Relaxed structures: Sr2CuInO3S

In Sr2CuInO3S, every S atom was replaced by Se or Te. Each began in the structure of Sr2CuInO3S, and the atoms and the lattice relaxed within its symmetry.

Sr2CuInO3S (P4/nmm), relaxed in HISS+SOC:
{"group": "P4/nmm", "origin": 2, "cell": {"a": 4.071, "c": 15.521}, "sites": [["Cu", "2a", 0.25, 0.75, 0], ["In", "2c", 0.25, 0.25, 0.3016], ["O", "2c", 0.25, 0.25, 0.4347], ["O", "4f", 0.25, 0.75, 0.278], ["S", "2c", 0.25, 0.25, 0.0864], ["Sr", "2c", 0.25, 0.25, 0.5861], ["Sr", "2c", 0.25, 0.25, 0.821]]}

Sr2CuInO3Se (P4/nmm), relaxed in PBEsol:
{"group": "P4/nmm", "origin": 2, "cell": {"a": 4.11, "c": 15.625}, "sites": [["Cu", "2a", 0.25, 0.75, 0], ["In", "2c", 0.25, 0.25, 0.3036], ["O", "2c", 0.25, 0.25, 0.437], ["O", "4f", 0.25, 0.75, 0.2796], ["Se", "2c", 0.25, 0.25, 0.0903], ["Sr", "2c", 0.25, 0.25, 0.5857], ["Sr", "2c", 0.25, 0.25, 0.8172]]}

Sr2CuInO3Se (P4/nmm), relaxed in r2SCAN:
{"group": "P4/nmm", "origin": 2, "cell": {"a": 4.124, "c": 15.848}, "sites": [["Cu", "2a", 0.25, 0.75, 0], ["In", "2c", 0.25, 0.25, 0.3051], ["O", "2c", 0.25, 0.25, 0.4366], ["O", "4f", 0.25, 0.75, 0.2821], ["Se", "2c", 0.25, 0.25, 0.0909], ["Sr", "2c", 0.25, 0.25, 0.5849], ["Sr", "2c", 0.25, 0.25, 0.8149]]}

Sr2CuInO3Se (P4/nmm), relaxed in HISS+SOC:
{"group": "P4/nmm", "origin": 2, "cell": {"a": 4.102, "c": 15.878}, "sites": [["Cu", "2a", 0.25, 0.75, 0], ["In", "2c", 0.25, 0.25, 0.3067], ["O", "2c", 0.25, 0.25, 0.4366], ["O", "4f", 0.25, 0.75, 0.2843], ["Se", "2c", 0.25, 0.25, 0.0928], ["Sr", "2c", 0.25, 0.25, 0.5841], ["Sr", "2c", 0.25, 0.25, 0.8123]]}

Sr2CuInO3Te (P4/nmm), relaxed in PBEsol:
{"group": "P4/nmm", "origin": 2, "cell": {"a": 4.166, "c": 16.219}, "sites": [["Cu", "2a", 0.25, 0.75, 0], ["In", "2c", 0.25, 0.25, 0.3117], ["O", "2c", 0.25, 0.25, 0.4397], ["O", "4f", 0.25, 0.75, 0.29], ["Sr", "2c", 0.25, 0.25, 0.5823], ["Sr", "2c", 0.25, 0.25, 0.8021], ["Te", "2c", 0.25, 0.25, 0.0975]]}

Sr2CuInO3Te (P4/nmm), relaxed in r2SCAN:
{"group": "P4/nmm", "origin": 2, "cell": {"a": 4.18, "c": 16.484}, "sites": [["Cu", "2a", 0.25, 0.75, 0], ["In", "2c", 0.25, 0.25, 0.3136], ["O", "2c", 0.25, 0.25, 0.4396], ["O", "4f", 0.25, 0.75, 0.2927], ["Sr", "2c", 0.25, 0.25, 0.5814], ["Sr", "2c", 0.25, 0.25, 0.7995], ["Te", "2c", 0.25, 0.25, 0.0978]]}

Sr2CuInO3Te (P4/nmm), relaxed in HISS+SOC:
{"group": "P4/nmm", "origin": 2, "cell": {"a": 4.155, "c": 16.537}, "sites": [["Cu", "2a", 0.25, 0.75, 0], ["In", "2c", 0.25, 0.25, 0.3154], ["O", "2c", 0.25, 0.25, 0.4396], ["O", "4f", 0.25, 0.75, 0.2949], ["Sr", "2c", 0.25, 0.25, 0.5806], ["Sr", "2c", 0.25, 0.25, 0.7969], ["Te", "2c", 0.25, 0.25, 0.0996]]}

Sr2CuInO3Se (P4/nmm), held on the lattice of Sr2CuInO3S, relaxed in HSE06:
{"group": "P4/nmm", "origin": 2, "cell": {"a": 4.092, "c": 15.55}, "sites": [["Cu", "2a", 0.25, 0.75, 0], ["In", "2c", 0.25, 0.25, 0.304], ["O", "2c", 0.25, 0.25, 0.4368], ["O", "4f", 0.25, 0.75, 0.2811], ["Se", "2c", 0.25, 0.25, 0.0927], ["Sr", "2c", 0.25, 0.25, 0.5855], ["Sr", "2c", 0.25, 0.25, 0.816]]}

Sr2CuInO3Se (P4/nmm), held on the lattice of Sr2CuInO3S, relaxed in PBEsol:
{"group": "P4/nmm", "origin": 2, "cell": {"a": 4.074, "c": 15.328}, "sites": [["Cu", "2a", 0.25, 0.75, 0], ["In", "2c", 0.25, 0.25, 0.302], ["O", "2c", 0.25, 0.25, 0.4371], ["O", "4f", 0.25, 0.75, 0.2778], ["Se", "2c", 0.25, 0.25, 0.0911], ["Sr", "2c", 0.25, 0.25, 0.587], ["Sr", "2c", 0.25, 0.25, 0.8197]]}

Sr2CuInO3Se (P4/nmm), held on the lattice of Sr2CuInO3S, relaxed in r2SCAN:
{"group": "P4/nmm", "origin": 2, "cell": {"a": 4.091, "c": 15.519}, "sites": [["Cu", "2a", 0.25, 0.75, 0], ["In", "2c", 0.25, 0.25, 0.3032], ["O", "2c", 0.25, 0.25, 0.4366], ["O", "4f", 0.25, 0.75, 0.2801], ["Se", "2c", 0.25, 0.25, 0.0915], ["Sr", "2c", 0.25, 0.25, 0.5863], ["Sr", "2c", 0.25, 0.25, 0.8175]]}

Sr2CuInO3Se (P4/nmm), held on the lattice of Sr2CuInO3S, relaxed in HISS+SOC:
{"group": "P4/nmm", "origin": 2, "cell": {"a": 4.071, "c": 15.522}, "sites": [["Cu", "2a", 0.25, 0.75, 0], ["In", "2c", 0.25, 0.25, 0.3044], ["O", "2c", 0.25, 0.25, 0.4364], ["O", "4f", 0.25, 0.75, 0.282], ["Se", "2c", 0.25, 0.25, 0.093], ["Sr", "2c", 0.25, 0.25, 0.5856], ["Sr", "2c", 0.25, 0.25, 0.8153]]}
